Relaxed structures: Pm-3m CuAu3(111) on P63/mmc MoS2(0001)

1 cell of CuAu3(111) on 3 of MoS2(0001), with [1-10] along [1-100]; the film is strained by −2.8% and −2.8% in the plane and +3.4% along its normal. The learned potential PET-MAD placed the film on the substrate, for up to three pairs of terminations. DFT then relaxed up to 6 Å on each side of the interface, with the rest of the substrate held and the rest of the film rigid, and the same atoms of each slab alone.

The interface (15 Au, 5 Cu, 12 Mo and 24 S atoms), relaxed in r2SCAN+rVV10:
56
Lattice="0 5.4989 0 -4.7622 -2.7494 0 0 0 48" pbc="T T F"
S -3.176 -1.832 6.942
S -1.589 0.918 6.942
S -0.001 3.667 6.942
Mo -1.59 -0.916 8.497
Mo -3.177 1.833 8.497
Mo -0.002 1.833 8.497
S -3.177 -1.831 10.053
S -1.589 0.918 10.053
S -0.002 3.668 10.053
S -1.587 -0.916 13.103
S -3.175 1.833 13.103
S 0 1.833 13.103
Mo -3.175 -1.833 14.658
Mo -1.587 0.916 14.658
Mo 0 3.666 14.658
S -1.587 -0.916 16.214
S -3.175 1.833 16.214
S 0 1.833 16.214
S -3.175 -1.833 19.304
S -1.587 0.916 19.304
S 0 3.666 19.304
Mo -1.587 -0.916 20.86
Mo -3.175 1.833 20.86
Mo 0 1.833 20.86
S -3.175 -1.833 22.415
S -1.587 0.916 22.415
S 0 3.666 22.415
S -4.759 -0.918 25.506
S -3.171 1.831 25.508
S -1.584 4.581 25.512
Mo -1.584 0.912 27.066
Mo -3.168 3.667 27.065
Mo 0 3.667 27.065
S -4.758 -0.917 28.605
S -3.172 1.831 28.612
S -1.584 4.58 28.663
Cu -1.59 4.558 31.262
Au -3.961 0.41 31.381
Au -1.579 1.825 31.404
Au -3.998 3.18 31.403
Au -2.408 0.388 33.757
Cu -0.031 1.764 33.772
Au -2.417 3.14 33.775
Au -0.036 4.506 33.755
Au -3.204 -0.979 36.12
Au -0.822 0.395 36.12
Cu -3.204 1.77 36.12
Au -0.822 3.145 36.12
Au -3.995 0.398 38.504
Au -1.621 1.768 38.503
Au -3.994 3.137 38.505
Cu -1.617 4.52 38.529
Cu -0.025 1.767 40.763
Au -2.401 0.378 40.987
Au -2.402 3.147 40.988
Au -0.037 4.512 40.988

The strained slab of Pm-3m CuAu3(111) alone (15 Au and 5 Cu atoms), relaxed in r2SCAN+rVV10:
20
Lattice="0 5.4989 0 -4.7622 -2.7494 0 0 0 23.04" pbc="T T F"
Au -3.987 0.421 6.728
Au -1.587 1.804 6.737
Au -3.988 3.191 6.737
Cu -1.6 4.556 6.92
Cu -0.027 1.78 9.143
Au -2.411 0.411 9.161
Au -2.409 3.152 9.159
Au -0.02 4.53 9.161
Au -3.202 -0.972 11.52
Au -0.821 0.402 11.52
Cu -3.202 1.777 11.52
Au -0.821 3.152 11.52
Au -3.993 0.405 13.904
Au -1.62 1.775 13.903
Au -3.992 3.144 13.905
Cu -1.615 4.527 13.928
Cu -0.024 1.774 16.163
Au -2.399 0.385 16.387
Au -2.4 3.154 16.388
Au -0.035 4.519 16.388
